Relaxed structures from a DFT study of interstitial H in amorphous In-Ga-Zn oxide (In:Ga:Zn = 1:2:1)

They can include metastable forms and reference structures, such as a clean host or a free molecule. Learned potentials proposed many of the starting structures, and made any amorphous part.

A periodic cell (Ga36HIn18O99Zn18, charge +1), relaxed in r2SCAN:
172
Lattice="13.0268 0 0 0 13.0268 0 0 0 13.0268" pbc="T T T"
Ga 3.392 8.172 0.005
Ga 1.299 2.646 0.149
O 12.85 3.82 0.122
O 8.498 12.919 0.176
Ga 10.401 8.09 0.36
O 8.129 5.401 0.51
O 4.895 9.032 0.516
O 7.039 2.537 0.591
O 10.22 9.96 0.608
Ga 8.649 1.592 0.716
O 12.384 8.478 0.702
Ga 12 10.351 0.713
O 0.347 11.637 0.904
Ga 11.322 3.148 0.96
Ga 1.47 5.865 1.113
Zn 8.818 11.252 1.104
O 2.292 4.217 1.22
Ga 0.098 0.446 1.341
O 1.758 1.32 1.373
O 4.31 2.333 1.464
O 2.926 7.037 1.475
O 7.361 9.926 1.592
O 11.73 1.612 1.867
Ga 9.137 5.582 2.005
O 9.705 7.371 1.99
O 10.626 4.496 2.088
Ga 3.731 3.951 2.313
Zn 5.66 8.952 2.295
In 3.444 0.476 2.436
O 5.502 4.517 2.391
O 0.292 6.177 2.453
O 8.532 1.723 2.573
In 6.388 2.309 2.598
O 6.929 7.484 2.594
Ga 8.39 8.624 2.599
Zn 12.68 8.109 2.695
O 12.021 10.13 2.74
O 2.995 11.498 2.729
O 9.719 11.954 2.75
O 5.572 0.315 2.871
In 0.941 11.02 2.999
Ga 2.739 7.81 3.141
Ga 6.445 5.855 3.235
O 1.342 8.956 3.233
O 0.313 0.04 3.388
O 4.242 8.739 3.497
O 8.165 5.152 3.601
In 11.836 5.249 3.608
Ga 9.224 0.419 3.668
Ga 10.529 10.604 3.719
Zn 12.07 1.558 3.757
O 9.214 9.374 4.019
O 3.172 3.923 4.133
O 12.499 3.393 4.268
O 3.169 0.961 4.419
Ga 6.055 12.524 4.433
O 12.047 7.156 4.518
In 3.499 10.347 4.537
O 6.086 2.665 4.657
O 2.411 6.812 4.677
O 7.794 0.106 4.807
O 10.653 0.76 4.782
O 5.561 6.264 4.75
O 5.55 10.825 4.793
Zn 1.344 3.752 4.873
Zn 4.235 2.372 5.124
Zn 3.805 5.514 5.084
O 1.618 11.115 5.12
In 1.434 0.215 5.295
Ga 8.618 4.599 5.367
Ga 0.713 7.03 5.409
O 11.188 11 5.439
O 10.431 5.065 5.479
O 8.616 2.815 5.728
Ga 7.171 1.611 5.789
O 1.078 2.194 6.001
O 0.572 5.253 6.012
O 5.645 0.329 6.103
Zn 11.755 3.541 6.101
Zn 10.824 6.971 6.066
O 3.738 9.204 6.415
Ga 11.206 12.984 6.367
Ga 6.121 6.452 6.478
O 0.463 8.444 6.509
In 5.988 9.898 6.621
In 0.215 10.488 6.628
O 7.552 5.327 6.775
In 9.857 10.192 6.839
O 12.977 12.609 6.785
O 9.528 8.171 6.868
O 4.408 5.771 6.998
O 4.095 2.4 7.123
O 7.81 10.821 7.095
O 11.226 1.764 7.166
Zn 3.254 7.395 7.216
O 2.651 0.204 7.327
O 6.305 8.008 7.397
Ga 4.466 0.495 7.454
Ga 2.176 2.149 7.459
Zn 9.37 2.307 7.455
O 10.008 12.24 7.613
O 7.691 1.189 7.662
H 6.22 2.997 7.948
Ga 8.193 12.429 7.922
O 12.282 3.961 7.987
Ga 0.801 5.064 7.951
O 2.21 3.879 8.078
O 1.635 6.713 8.108
O 11.422 6.758 8.12
O 11.785 9.855 8.125
Zn 4.171 4.262 8.219
Ga 3.361 9.895 8.155
O 4.929 10.901 8.188
O 1.702 10.598 8.285
Zn 12.992 8.07 8.413
Ga 12.337 2.178 8.617
Ga 9.917 7.787 8.63
O 9.286 3.723 8.723
O 6.112 3.342 8.846
Zn 10.815 5.032 8.828
O 1.062 1.696 8.981
In 7.595 5 8.99
O 3.682 8.274 9.049
In 1.48 12.56 8.993
O 4.837 0.435 9.239
Zn 5.63 7.941 9.319
O 8.933 6.557 9.542
O 9.769 9.319 9.711
Zn 6.079 10.987 9.739
O 7.563 12.291 9.667
In 6.561 1.414 9.881
O 6.1 6.159 9.919
O 3.562 4.912 9.989
In 11.471 10.683 10.04
O 12.753 12.335 9.965
O 11.395 1.893 10.149
O 0.758 5.013 10.051
Zn 2.068 3.57 10.186
In 2.22 6.783 10.171
O 0.417 7.925 10.326
O 6.618 9.184 10.461
In 9.666 2.924 10.777
O 10.778 4.701 10.751
O 8.29 1.388 10.938
O 2.449 12.35 10.917
Ga 8.425 9.2 10.953
Ga 4.178 12.903 10.985
O 7.949 4.3 11.121
Ga 4.826 5.597 11.099
O 10.472 12.278 11.138
Ga 11.939 0.446 11.168
O 5.233 11.503 11.443
Ga 8.649 12.547 11.353
O 5.094 1.371 11.616
In 9.201 6.017 11.624
O 3.773 7.017 11.646
In 12.503 5.378 11.67
O 12.595 10.197 11.805
O 2.592 2.75 11.868
O 8.146 10.775 11.897
Ga 0.412 8.418 12.123
Zn 1.396 11.157 12.062
O 8.801 7.985 12.25
O 5.262 4.306 12.359
O 12.971 1.064 12.538
O 1.04 6.541 12.483
O 2.028 9.297 12.527
Ga 4.315 2.681 12.609
O 10.998 6.548 12.561
In 6.277 10.152 12.611
Ga 7.079 4.127 12.763
O 9.917 2.662 12.915

A periodic cell (Ga36HIn18O99Zn18, charge +1), relaxed in HSE06:
172
Lattice="13.0268 0 0 0 13.0268 0 0 0 13.0268" pbc="T T T"
Ga 3.388 8.168 -0.001
O 12.849 3.814 0.123
Ga 1.307 2.658 0.166
O 8.512 12.917 0.162
Ga 10.399 8.095 0.346
O 8.15 5.384 0.504
O 4.895 9.028 0.486
O 7.039 2.541 0.591
O 10.225 9.959 0.597
Ga 8.642 1.585 0.709
O 12.381 8.475 0.716
Ga 12.002 10.341 0.728
O 0.334 11.639 0.914
Ga 11.322 3.142 0.958
Ga 1.473 5.872 1.125
Zn 8.817 11.246 1.099
O 2.289 4.223 1.238
Ga 0.1 0.447 1.331
O 1.76 1.313 1.364
O 4.306 2.333 1.461
O 2.919 7.052 1.481
O 7.353 9.913 1.565
O 11.745 1.616 1.866
Ga 9.14 5.577 2.005
O 9.696 7.362 1.959
O 10.639 4.506 2.082
Ga 3.735 3.947 2.317
Zn 5.644 8.925 2.267
In 3.426 0.471 2.445
O 5.498 4.518 2.386
O 0.293 6.174 2.46
O 8.511 1.695 2.562
In 6.377 2.281 2.583
O 6.919 7.47 2.57
Ga 8.377 8.609 2.564
Zn 12.682 8.111 2.704
O 12.014 10.141 2.75
O 2.977 11.506 2.746
O 9.689 11.931 2.763
O 5.546 0.306 2.869
In 0.929 11.031 3.01
Ga 2.725 7.83 3.141
Ga 6.447 5.846 3.227
O 1.335 8.974 3.227
O 0.325 0.049 3.396
O 4.228 8.761 3.484
O 8.17 5.163 3.601
In 11.844 5.246 3.605
Ga 9.206 0.402 3.665
Ga 10.509 10.582 3.724
Zn 12.065 1.558 3.756
O 9.206 9.34 3.981
O 3.178 3.93 4.132
O 12.495 3.403 4.274
O 3.159 0.961 4.417
Ga 6.029 12.538 4.44
O 12.058 7.134 4.528
In 3.493 10.351 4.543
O 6.08 2.649 4.627
O 5.574 6.262 4.745
O 2.402 6.827 4.673
O 7.77 0.11 4.798
O 10.639 0.753 4.767
O 5.525 10.848 4.827
Zn 1.345 3.746 4.875
Zn 4.231 2.37 5.122
Zn 3.806 5.536 5.064
O 1.619 11.113 5.126
In 1.437 0.208 5.295
Ga 8.617 4.61 5.37
Ga 0.715 7.024 5.43
O 11.155 10.985 5.44
O 10.424 5.072 5.48
O 8.595 2.833 5.731
Ga 7.168 1.618 5.774
O 1.092 2.185 5.994
O 0.594 5.248 6.029
O 5.625 0.36 6.098
Zn 11.751 3.561 6.107
Zn 10.821 6.977 6.071
Ga 11.197 12.982 6.349
O 3.732 9.21 6.416
Ga 6.122 6.452 6.472
O 0.445 8.447 6.515
In 5.996 9.91 6.627
In 0.224 10.489 6.642
O 12.963 12.598 6.749
O 7.553 5.336 6.781
O 9.547 8.192 6.888
In 9.872 10.206 6.876
O 4.41 5.77 6.982
O 11.217 1.772 7.149
O 4.076 2.416 7.125
O 7.818 10.824 7.1
Zn 3.268 7.397 7.223
O 2.657 0.211 7.346
O 6.291 8.015 7.373
Ga 4.463 0.532 7.461
Ga 2.153 2.137 7.469
Zn 9.358 2.312 7.453
O 7.687 1.187 7.642
O 10.003 12.255 7.601
Ga 8.193 12.437 7.916
H 6.249 2.987 7.964
O 12.283 3.962 7.999
Ga 0.809 5.056 7.966
O 2.195 3.85 8.129
O 1.64 6.705 8.105
O 11.422 6.76 8.135
O 11.791 9.879 8.142
Zn 4.161 4.26 8.203
Ga 3.371 9.894 8.152
O 4.948 10.87 8.204
O 1.72 10.614 8.275
Zn 12.991 8.065 8.422
Ga 12.316 2.171 8.606
Ga 9.923 7.784 8.641
O 9.286 3.718 8.735
O 6.133 3.33 8.856
Zn 10.818 5.031 8.855
O 1.022 1.654 8.952
In 7.604 4.994 8.999
O 3.687 8.274 9.047
In 1.488 12.555 9.01
O 4.861 0.428 9.235
Zn 5.646 7.944 9.309
O 8.954 6.535 9.541
O 9.783 9.307 9.728
Zn 6.1 10.992 9.75
O 7.576 12.303 9.662
In 6.562 1.413 9.893
O 6.112 6.157 9.914
O 3.577 4.937 9.972
O 12.783 12.306 10.004
O 11.379 1.874 10.137
O 0.762 5.04 10.067
In 11.484 10.675 10.063
Zn 2.088 3.619 10.217
In 2.23 6.804 10.158
O 0.456 7.946 10.33
O 6.629 9.183 10.462
In 9.668 2.918 10.783
O 10.787 4.68 10.777
O 8.29 1.391 10.933
O 2.468 12.341 10.915
Ga 8.431 9.2 10.959
Ga 4.191 12.898 10.982
O 7.964 4.305 11.126
Ga 4.834 5.606 11.092
O 10.477 12.276 11.116
Ga 11.946 0.442 11.16
Ga 8.659 12.545 11.344
O 5.253 11.514 11.453
O 5.083 1.38 11.602
In 9.211 6.017 11.621
O 3.761 7.005 11.647
In 12.509 5.372 11.681
O 12.59 10.18 11.819
O 2.595 2.773 11.885
O 8.14 10.776 11.887
Ga 0.411 8.407 12.135
Zn 1.396 11.144 12.058
O 8.793 7.976 12.245
O 5.272 4.306 12.343
O 12.961 1.066 12.537
O 1.024 6.538 12.504
O 11.017 6.604 12.482
O 2.025 9.289 12.533
Ga 4.322 2.686 12.61
In 6.28 10.151 12.603
Ga 7.085 4.128 12.758
O 9.916 2.653 12.922

A periodic cell (Ga36HIn18O99Zn18, charge +1), relaxed in r2SCAN:
172
Lattice="13.0268 0 0 0 13.0268 0 0 0 13.0268" pbc="T T T"
Ga 3.361 8.253 0.018
Ga 1.27 2.651 0.142
O 12.839 3.842 0.146
O 8.485 12.945 0.138
Ga 10.386 8.079 0.378
O 8.111 5.413 0.52
O 7.02 2.552 0.6
O 4.835 9.143 0.565
Ga 8.627 1.599 0.713
O 10.199 9.936 0.694
O 12.373 8.466 0.764
Ga 11.98 10.342 0.764
O 0.298 11.669 0.938
Ga 11.306 3.149 0.96
Ga 1.448 5.882 1.114
Zn 8.802 11.269 1.067
O 2.28 4.238 1.242
Ga 0.088 0.466 1.342
O 1.76 1.332 1.387
O 4.303 2.348 1.479
O 2.889 7.077 1.46
O 7.343 9.948 1.622
O 11.742 1.629 1.893
Ga 9.112 5.58 2.015
O 9.694 7.361 2.009
O 10.605 4.491 2.088
In 3.477 0.476 2.342
Ga 3.726 3.99 2.315
Zn 5.654 8.983 2.318
O 5.489 4.536 2.413
O 0.284 6.191 2.466
O 8.52 1.733 2.571
In 6.386 2.323 2.605
O 6.918 7.504 2.602
Ga 8.388 8.641 2.599
Zn 12.678 8.131 2.744
O 9.688 11.966 2.749
O 12.023 10.159 2.785
O 2.999 11.558 2.805
O 5.569 0.305 2.88
In 0.933 11.065 3.019
Ga 2.705 7.821 3.127
Ga 6.435 5.881 3.251
O 1.347 9.01 3.252
O 0.369 0.1 3.455
O 4.223 8.717 3.503
O 8.141 5.148 3.604
In 11.81 5.269 3.597
Ga 9.233 0.445 3.668
Ga 10.506 10.624 3.727
Zn 12.09 1.602 3.783
O 9.21 9.379 4.029
O 3.16 3.966 4.147
O 12.486 3.433 4.31
Ga 6.153 12.435 4.38
O 3.267 0.997 4.455
O 12.046 7.155 4.542
O 6.078 2.696 4.65
O 2.357 6.812 4.645
In 3.484 10.3 4.568
O 7.799 0.13 4.813
O 10.67 0.764 4.769
O 5.552 6.285 4.771
O 5.567 10.769 4.763
H 3.994 0.479 4.858
Zn 1.317 3.818 4.903
Zn 3.778 5.604 5.114
Zn 4.254 2.67 5.215
O 1.622 11.133 5.155
In 1.39 0.203 5.369
Ga 8.594 4.598 5.375
O 11.184 11.019 5.447
O 10.409 5.08 5.472
Ga 0.7 7.03 5.456
O 8.592 2.808 5.712
Ga 7.117 1.626 5.801
O 5.5 0.314 5.958
O 1.176 2.2 5.961
Zn 11.691 3.599 6.129
O 0.597 5.264 6.075
Zn 10.804 6.98 6.082
O 3.737 9.187 6.433
Ga 11.182 13 6.372
Ga 6.124 6.446 6.503
O 0.424 8.451 6.533
In 5.999 9.882 6.626
In 0.189 10.486 6.649
O 7.583 5.37 6.77
In 9.854 10.203 6.849
O 12.948 12.612 6.843
O 9.51 8.186 6.877
O 4.41 5.755 7.023
O 7.809 10.849 7.008
O 11.197 1.793 7.147
O 4.079 2.372 7.122
O 2.67 0.186 7.314
Zn 3.294 7.375 7.309
O 6.284 8.004 7.433
Ga 4.496 0.486 7.464
Ga 2.184 2.157 7.488
Zn 9.31 2.295 7.452
O 7.622 1.147 7.622
O 10.005 12.257 7.615
Ga 8.186 12.418 7.929
O 12.278 3.981 8.005
Ga 0.828 5.062 8.015
O 1.633 6.735 8.136
O 11.404 6.765 8.125
O 2.252 3.866 8.163
Ga 3.362 9.916 8.158
O 11.764 9.888 8.154
O 4.934 10.919 8.17
Zn 4.306 4.204 8.29
O 1.693 10.599 8.281
Zn 12.967 8.064 8.438
Ga 12.302 2.197 8.605
Ga 9.879 7.771 8.636
O 9.27 3.689 8.732
Zn 10.762 5.04 8.844
O 1.004 1.64 8.914
O 6.022 3.501 8.939
In 7.523 4.947 9.005
In 1.461 12.56 8.98
O 3.689 8.317 9.083
O 4.938 0.423 9.221
Zn 5.637 7.967 9.371
O 8.953 6.473 9.509
O 9.744 9.294 9.729
Zn 6.074 11.031 9.739
O 7.682 12.114 9.655
In 6.496 1.707 9.799
O 3.567 5.052 10.004
O 11.392 1.852 10.141
O 0.754 5.04 10.064
O 6.185 6.258 10.065
In 11.432 10.672 10.08
Zn 2.143 3.686 10.233
In 2.222 6.85 10.207
O 12.884 12.218 10.194
O 0.406 7.962 10.343
O 6.599 9.226 10.51
O 8.233 1.37 10.823
In 9.648 2.889 10.769
O 10.772 4.665 10.767
O 2.501 12.369 10.864
Ga 8.408 9.222 10.985
Ga 4.222 12.946 10.959
Ga 4.842 5.672 11.138
O 10.461 12.298 11.126
Ga 11.945 0.44 11.191
O 7.961 4.274 11.153
Ga 8.609 12.553 11.304
O 5.272 11.563 11.46
O 5.064 1.452 11.583
In 9.182 6.013 11.611
In 12.484 5.378 11.667
O 3.774 7.093 11.686
O 2.575 2.798 11.885
O 12.506 10.153 11.863
Zn 1.305 11.177 11.903
O 8.165 10.776 11.968
Ga 0.374 8.416 12.158
O 8.791 7.979 12.257
O 5.237 4.359 12.405
O 1.015 6.549 12.484
O 10.99 6.569 12.532
O 1.977 9.345 12.511
O 12.971 1.112 12.554
Ga 4.304 2.73 12.611
In 6.262 10.174 12.62
Ga 7.06 4.146 12.769
O 9.919 2.631 12.909

A periodic cell (Ga36HIn18O99Zn18, charge +1), relaxed in HSE06:
172
Lattice="13.0268 0 0 0 13.0268 0 0 0 13.0268" pbc="T T T"
Ga 3.358 8.246 0.013
Ga 1.266 2.649 0.15
O 12.833 3.834 0.146
O 8.501 12.944 0.12
Ga 10.385 8.085 0.362
O 8.133 5.394 0.515
O 4.836 9.136 0.534
O 7.019 2.553 0.6
Ga 8.62 1.591 0.706
O 10.208 9.937 0.672
O 12.371 8.466 0.771
Ga 11.986 10.335 0.774
Ga 11.303 3.145 0.961
O 0.279 11.672 0.962
Ga 1.452 5.888 1.127
Zn 8.803 11.262 1.058
Ga 0.086 0.465 1.335
O 2.28 4.246 1.258
O 1.757 1.327 1.385
O 4.295 2.344 1.478
O 2.88 7.095 1.468
O 7.335 9.935 1.595
O 11.753 1.632 1.89
Ga 9.116 5.578 2.015
O 9.685 7.356 1.978
O 10.618 4.503 2.087
Ga 3.728 3.984 2.319
Zn 5.638 8.955 2.288
In 3.457 0.474 2.355
O 5.486 4.532 2.409
O 0.283 6.188 2.474
O 8.501 1.705 2.56
In 6.377 2.299 2.593
O 6.907 7.488 2.576
Ga 8.373 8.627 2.568
Zn 12.678 8.133 2.752
O 12.014 10.162 2.794
O 2.978 11.569 2.82
O 9.663 11.943 2.76
O 5.544 0.302 2.878
In 0.918 11.074 3.034
Ga 2.692 7.844 3.131
Ga 6.436 5.871 3.243
O 1.337 9.026 3.251
O 0.377 0.105 3.472
O 4.208 8.746 3.491
O 8.147 5.161 3.605
In 11.82 5.266 3.599
Ga 9.219 0.426 3.663
Ga 10.486 10.6 3.731
Zn 12.085 1.601 3.781
O 9.199 9.348 3.995
O 3.168 3.968 4.149
O 12.483 3.439 4.315
Ga 6.13 12.451 4.386
O 3.26 0.985 4.463
O 6.078 2.68 4.625
O 2.354 6.831 4.647
O 12.055 7.135 4.553
In 3.48 10.31 4.576
O 7.779 0.133 4.801
O 10.657 0.757 4.756
O 5.563 6.284 4.761
O 5.544 10.796 4.796
H 3.982 0.473 4.87
Zn 1.319 3.809 4.907
Zn 3.78 5.62 5.096
Zn 4.259 2.655 5.206
O 1.623 11.133 5.165
In 1.386 0.197 5.376
Ga 8.593 4.611 5.378
O 11.155 11.003 5.448
O 10.404 5.086 5.475
Ga 0.703 7.027 5.473
O 8.577 2.826 5.718
Ga 7.122 1.631 5.789
O 5.487 0.342 5.958
O 1.186 2.19 5.957
Zn 11.687 3.61 6.133
O 0.618 5.26 6.086
Zn 10.803 6.984 6.089
O 3.73 9.198 6.434
Ga 11.174 12.996 6.355
Ga 6.124 6.45 6.493
O 0.406 8.452 6.54
In 6.008 9.895 6.632
In 0.199 10.485 6.665
O 7.58 5.379 6.772
O 12.935 12.6 6.814
O 9.531 8.206 6.9
In 9.866 10.215 6.882
O 4.412 5.759 7.007
O 7.818 10.849 7.009
O 11.187 1.797 7.135
O 4.065 2.394 7.12
O 2.678 0.202 7.334
Zn 3.303 7.379 7.312
O 6.273 8.012 7.409
Ga 4.497 0.533 7.468
Ga 2.167 2.152 7.493
Zn 9.297 2.299 7.454
O 7.623 1.142 7.603
O 10.001 12.268 7.602
Ga 8.187 12.422 7.921
O 12.28 3.979 8.012
Ga 0.835 5.054 8.025
O 1.635 6.728 8.134
O 11.402 6.765 8.144
O 2.24 3.844 8.199
Ga 3.374 9.916 8.157
O 11.773 9.911 8.174
O 4.955 10.886 8.19
Zn 4.306 4.213 8.283
O 1.713 10.619 8.274
Zn 12.966 8.056 8.449
Ga 12.281 2.191 8.596
O 9.269 3.687 8.746
Ga 9.884 7.768 8.652
O 0.971 1.61 8.889
O 6.032 3.505 8.941
Zn 10.768 5.035 8.87
In 7.53 4.945 9.01
In 1.472 12.56 8.992
O 3.691 8.316 9.081
O 4.97 0.424 9.214
Zn 5.652 7.971 9.36
O 8.962 6.461 9.513
O 7.712 12.102 9.647
In 6.489 1.728 9.817
O 9.763 9.28 9.753
Zn 6.101 11.032 9.75
O 3.573 5.065 9.995
O 11.382 1.841 10.136
O 0.752 5.06 10.077
O 6.182 6.252 10.051
In 11.447 10.666 10.101
In 2.232 6.862 10.194
O 12.909 12.204 10.219
Zn 2.15 3.719 10.258
O 0.445 7.979 10.348
O 6.61 9.222 10.516
O 8.231 1.371 10.807
In 9.647 2.885 10.776
O 10.776 4.648 10.793
O 2.527 12.363 10.852
Ga 4.242 12.944 10.949
Ga 8.416 9.22 10.995
Ga 4.846 5.676 11.132
O 10.474 12.297 11.108
Ga 11.956 0.439 11.183
O 7.968 4.278 11.157
Ga 8.623 12.549 11.291
O 5.295 11.577 11.469
O 5.049 1.467 11.567
In 9.19 6.012 11.609
In 12.488 5.372 11.678
O 3.76 7.077 11.687
O 2.573 2.814 11.902
O 12.513 10.142 11.87
Zn 1.319 11.153 11.878
O 8.161 10.775 11.963
Ga 0.375 8.405 12.168
O 8.78 7.967 12.256
O 5.245 4.358 12.392
O 1 6.545 12.505
O 11.008 6.624 12.455
O 1.977 9.337 12.512
O 12.969 1.114 12.553
Ga 4.303 2.735 12.616
In 6.264 10.172 12.612
Ga 7.064 4.146 12.768
O 9.915 2.626 12.916

A periodic cell (Ga36HIn18O99Zn18, charge +1), relaxed in r2SCAN:
172
Lattice="13.0268 0 0 0 13.0268 0 0 0 13.0268" pbc="T T T"
O 12.852 3.841 0.166
O 8.504 12.975 0.15
Ga 1.393 2.821 0.337
Ga 10.375 8.134 0.372
O 4.957 8.898 0.456
O 7.025 2.601 0.639
O 8.088 5.497 0.586
O 12.387 8.521 0.64
O 10.232 10.017 0.581
Ga 12.019 10.395 0.622
Ga 8.626 1.631 0.746
O 0.386 11.641 0.899
Ga 11.305 3.193 1
Zn 8.802 11.293 1.059
Ga 1.44 5.912 1.152
Ga 0.07 0.473 1.293
O 1.722 1.357 1.408
O 2.26 4.269 1.361
O 4.289 2.378 1.528
O 2.921 7.054 1.457
O 7.369 9.952 1.626
O 11.723 1.648 1.88
Ga 9.147 5.65 2.045
O 9.686 7.476 2.046
O 10.627 4.55 2.14
Zn 5.655 8.962 2.269
Ga 3.724 3.967 2.427
In 3.426 0.514 2.462
O 5.483 4.563 2.456
O 0.248 6.222 2.471
O 8.509 1.751 2.605
In 6.378 2.349 2.652
Zn 12.645 8.14 2.658
Ga 8.376 8.7 2.683
O 12.023 10.141 2.669
O 2.981 11.524 2.685
O 9.691 12.023 2.728
O 6.931 7.56 2.76
O 5.553 0.357 2.902
In 0.932 11.04 2.978
Ga 2.744 7.832 3.12
O 1.327 8.963 3.236
Ga 6.443 5.89 3.302
O 0.279 0.034 3.384
O 4.232 8.785 3.469
O 8.161 5.188 3.639
Ga 10.595 10.715 3.634
Ga 9.178 0.456 3.714
In 11.849 5.263 3.689
Zn 12.05 1.543 3.761
O 9.204 9.543 4.11
O 3.13 3.897 4.217
O 12.463 3.372 4.323
O 3.153 0.941 4.456
O 11.998 7.244 4.497
In 3.458 10.389 4.49
Ga 6.013 12.585 4.479
O 2.41 6.804 4.628
O 6.075 2.675 4.714
O 10.632 0.757 4.813
O 5.514 6.277 4.801
O 5.49 10.877 4.784
O 7.754 0.139 4.862
Zn 1.289 3.77 4.992
Zn 3.777 5.496 5.109
O 1.598 11.132 5.111
In 1.395 0.223 5.301
Zn 4.25 2.289 5.253
Ga 0.705 7.132 5.315
Ga 8.595 4.61 5.403
O 11.226 10.979 5.378
O 10.415 5.058 5.497
O 8.616 2.827 5.785
Ga 7.138 1.651 5.889
O 0.434 5.381 5.949
O 5.544 0.383 6.143
O 1.061 2.164 6.067
Zn 11.616 3.452 6.107
Zn 10.872 6.931 6.1
In 9.548 10.133 6.331
O 3.72 9.226 6.406
Ga 11.181 12.957 6.396
Ga 6.069 6.412 6.532
O 0.617 8.493 6.486
In 5.869 9.844 6.557
In 0.157 10.495 6.625
O 7.554 5.369 6.791
O 9.567 8.167 6.85
O 12.957 12.606 6.779
O 7.66 10.811 6.991
O 4.341 5.709 7.063
O 11.208 1.712 7.242
O 4.054 2.513 7.189
Zn 3.252 7.4 7.261
O 2.666 0.206 7.388
H 2.763 4.692 7.413
O 6.242 8.005 7.398
Ga 2.262 2.175 7.451
Zn 9.344 2.287 7.527
O 9.959 12.05 7.479
Ga 4.493 13.021 7.573
O 7.722 1.112 7.673
O 2.053 4.097 7.703
Ga 0.558 5.22 7.911
Ga 8.203 12.345 7.911
O 12.192 3.977 7.959
O 1.613 6.74 8.148
O 11.5 6.755 8.091
Ga 3.289 9.919 8.132
O 4.822 11.087 8.083
O 11.902 9.752 8.188
Zn 4.59 4.038 8.304
O 1.668 10.649 8.31
Zn 0.038 8.147 8.425
Ga 10.013 7.881 8.612
Ga 12.357 2.227 8.652
O 9.301 3.713 8.767
Zn 10.731 5.092 8.853
O 1.173 1.919 9.024
O 6.24 3.406 8.993
In 7.602 4.983 9.011
O 3.693 8.351 9.037
In 1.48 12.615 9.034
O 4.849 0.449 9.303
Zn 5.617 7.949 9.343
O 9.032 6.558 9.481
O 7.576 12.209 9.639
In 6.576 1.542 9.748
O 9.802 9.345 9.743
Zn 6.032 11.02 9.721
O 12.652 12.491 9.784
O 3.539 4.729 9.879
O 6.075 6.173 9.907
O 0.73 4.955 10.036
In 11.48 10.736 9.956
O 11.422 1.972 10.19
Zn 2.004 3.483 10.249
In 2.153 6.665 10.196
O 0.376 7.84 10.36
O 6.627 9.229 10.416
In 9.659 2.954 10.817
O 10.783 4.741 10.775
O 8.289 1.389 10.859
Ga 8.435 9.263 10.94
O 2.439 12.406 10.943
Ga 4.795 5.477 11.002
Ga 4.193 12.935 11.034
Ga 11.875 0.451 11.149
O 10.433 12.268 11.079
O 7.991 4.37 11.197
Ga 8.615 12.581 11.32
O 5.14 11.43 11.421
In 9.204 6.071 11.621
O 3.729 6.903 11.584
O 5.107 1.355 11.699
In 12.482 5.4 11.701
O 12.652 10.272 11.739
O 8.112 10.809 11.929
O 2.607 2.836 11.986
Ga 0.432 8.453 12.094
Zn 1.451 11.184 12.101
O 8.795 8.034 12.237
O 5.265 4.325 12.372
O 12.887 0.977 12.526
O 1.038 6.525 12.499
O 2.071 9.283 12.491
In 6.255 10.134 12.582
Ga 4.358 2.688 12.659
O 10.956 6.535 12.665
Ga 7.083 4.201 12.815
O 9.891 2.717 12.956
Ga 3.409 8.107 12.966
